Relaxed point defects in HfOS (P213)

Each is one defect in a periodic cell, named by the atoms that it adds and removes. Nearby atoms may have rearranged, and its site needn't be the most stable one. Unless it was free, the lattice is the bulk crystal's, which may come from another functional.

One O vacancy (Hf32O31S32), relaxed in r2SCAN:
95
Lattice="11.3614 0 0 0 11.3614 0 11.3614 11.3614 11.3614" pbc="T T T"
S 5.221 2.382 0.458
S 10.9 2.38 0.463
O 2.3 3.384 0.544
O 7.971 3.39 0.544
S 5.221 8.058 0.465
S 10.899 8.06 0.461
O 2.301 9.063 0.539
O 7.98 9.062 0.545
Hf 3.861 4.66 1.026
Hf 9.543 4.658 1.022
Hf 3.865 10.339 1.024
Hf 9.545 10.339 1.024
Hf 1.82 1.82 1.82
Hf 7.5 1.815 1.814
Hf 1.814 7.5 1.815
Hf 7.497 7.502 1.824
O 3.374 6.226 2.287
O 9.053 6.218 2.302
O 3.384 11.905 2.3
O 9.063 11.9 2.301
S 11.82 5.221 2.382
S 6.141 10.897 2.38
S 11.824 10.9 2.38
S 6.116 5.211 2.462
S 3.308 3.308 3.308
S 8.982 3.301 3.3
S 3.3 8.982 3.301
S 8.987 8.983 3.303
O 6.228 7.993 3.38
O 11.906 7.971 3.39
O 6.226 13.648 3.374
O 11.905 13.662 3.384
Hf 4.652 6.716 3.853
Hf 10.332 6.703 3.864
Hf 4.66 12.388 3.861
Hf 10.339 12.385 3.865
Hf 6.701 9.543 4.661
Hf 12.383 9.543 4.658
Hf 6.716 15.214 4.652
Hf 12.388 15.223 4.66
O 10.828 5.148 5.143
O 10.819 10.82 5.14
O 16.505 10.828 5.148
S 8.027 6.134 5.225
S 13.824 6.116 5.211
S 8.058 11.826 5.221
S 13.743 11.82 5.221
S 16.586 8.027 6.134
S 10.902 8.055 6.142
S 10.897 13.741 6.141
S 16.572 13.824 6.116
O 7.981 9.063 6.223
O 13.663 9.053 6.218
O 7.993 14.741 6.228
O 13.648 14.736 6.226
Hf 9.542 10.341 6.705
Hf 15.225 10.332 6.703
Hf 9.543 16.023 6.701
Hf 15.214 16.013 6.716
Hf 7.499 7.499 7.499
Hf 7.502 13.185 7.497
Hf 13.176 13.176 7.5
Hf 13.185 18.858 7.502
O 9.062 11.906 7.98
O 14.751 11.906 7.971
S 17.496 16.586 8.027
O 9.063 17.585 7.981
O 14.741 17.59 7.993
S 11.823 10.899 8.06
S 17.503 10.902 8.055
S 11.826 16.582 8.058
S 8.986 8.986 8.986
S 14.665 8.987 8.983
S 14.662 14.661 8.982
S 20.345 14.665 8.987
O 11.9 13.662 9.063
O 17.58 13.663 9.053
O 11.906 19.342 9.062
O 17.585 19.342 9.063
Hf 10.339 12.385 9.545
Hf 16.019 12.383 9.543
Hf 10.341 18.066 9.542
Hf 16.023 18.063 9.543
Hf 12.385 15.226 10.339
Hf 18.064 15.225 10.332
Hf 12.385 20.907 10.339
Hf 18.066 20.904 10.341
O 10.822 10.822 10.822
O 10.82 16.502 10.819
O 16.51 16.505 10.828
O 16.502 22.181 10.82
S 13.742 11.824 10.9
S 19.422 11.823 10.899
S 13.741 17.502 10.897
S 19.416 17.503 10.902
